Relaxed structures: Si0.59375Ge0.28125Sn0.125/Ge on Si0.5Ge0.5(001)

Each layer is strained to the substrate's lattice, and an alloy is one quasirandom cell.

A superlattice of the two layers (Ge59Si31Sn6), relaxed in r2SCAN:
96
Lattice="7.8362 0 0 0 7.8362 0 0 0 34.2574" pbc="T T T"
Sn 3.909 3.958 0.743
Si 0.006 0.002 0.804
Ge 0.011 3.917 0.821
Si 3.914 7.804 0.761
Si 1.973 7.815 2.143
Si 5.866 7.804 2.117
Si 5.941 3.951 2.233
Si 1.899 3.941 2.273
Si 2.054 1.935 3.487
Ge 5.787 1.939 3.507
Si 5.899 5.899 3.539
Si 1.934 5.906 3.587
Si 3.883 1.939 4.945
Si 3.941 5.909 4.861
Si 7.805 5.899 4.947
Sn 0.037 1.957 5.018
Ge 3.902 3.972 6.287
Si 3.928 7.797 6.264
Si 0.003 4.076 6.434
Si 7.814 7.696 6.407
Si 1.968 4.092 7.716
Ge 1.98 7.676 7.66
Ge 5.848 7.817 7.74
Ge 5.857 3.936 7.8
Si 5.82 1.929 9.128
Sn 2.015 1.967 9.088
Si 1.985 5.888 9.218
Ge 5.851 5.905 9.257
Si 3.881 5.981 10.572
Ge 4.027 1.832 10.657
Ge 0.038 5.908 10.678
Sn 7.737 1.939 10.773
Sn 3.932 3.973 12.091
Si 3.93 7.753 12.081
Si 0.003 7.719 12.236
Ge 7.833 4.036 12.253
Si 5.843 7.727 13.502
Si 2.008 7.788 13.504
Si 1.922 3.946 13.64
Si 5.924 4.006 13.648
Si 2.06 1.921 14.833
Ge 5.781 1.919 14.816
Si 1.974 5.899 14.975
Si 5.87 5.904 15.02
Sn 0.022 1.917 16.332
Si 3.898 1.945 16.28
Si 0.013 5.911 16.337
Si 3.91 5.883 16.336
Ge 3.909 0.007 17.713
Ge 3.91 3.904 17.692
Ge 0.005 4.03 17.79
Ge 0.006 7.714 17.863
Ge 1.981 3.935 19.195
Ge 5.853 3.934 19.18
Ge 1.994 7.814 19.226
Ge 5.841 7.816 19.21
Ge 1.959 1.963 20.625
Ge 5.877 1.963 20.616
Ge 1.998 5.868 20.668
Ge 5.837 5.868 20.655
Ge 3.92 1.962 22.065
Ge 7.834 1.959 22.065
Ge 3.921 5.871 22.129
Ge 7.833 5.874 22.058
Ge 3.92 0.013 23.528
Ge 3.92 3.901 23.528
Ge 7.834 3.919 23.507
Ge 7.835 7.833 23.507
Ge 1.955 0.004 24.959
Ge 5.881 0.004 24.961
Ge 1.958 3.913 24.95
Ge 5.879 3.913 24.952
Ge 1.96 1.965 26.396
Ge 5.877 1.966 26.397
Ge 1.963 5.87 26.391
Ge 5.874 5.87 26.392
Ge 0 1.977 27.821
Ge 3.919 1.963 27.841
Ge 0 5.861 27.823
Ge 3.919 5.873 27.841
Ge 7.835 0.006 29.216
Ge 3.92 0.001 29.278
Ge 0 3.914 29.288
Ge 3.92 3.917 29.296
Ge 1.925 0.006 30.671
Ge 5.913 0.005 30.679
Ge 1.955 3.913 30.737
Ge 5.882 3.914 30.742
Ge 1.922 5.908 32.127
Ge 5.915 5.907 32.139
Ge 1.939 1.928 32.152
Ge 5.898 1.93 32.16
Ge 3.913 6.005 33.485
Ge 3.914 1.84 33.554
Ge 0.005 1.932 33.641
Ge 0.007 5.905 33.641
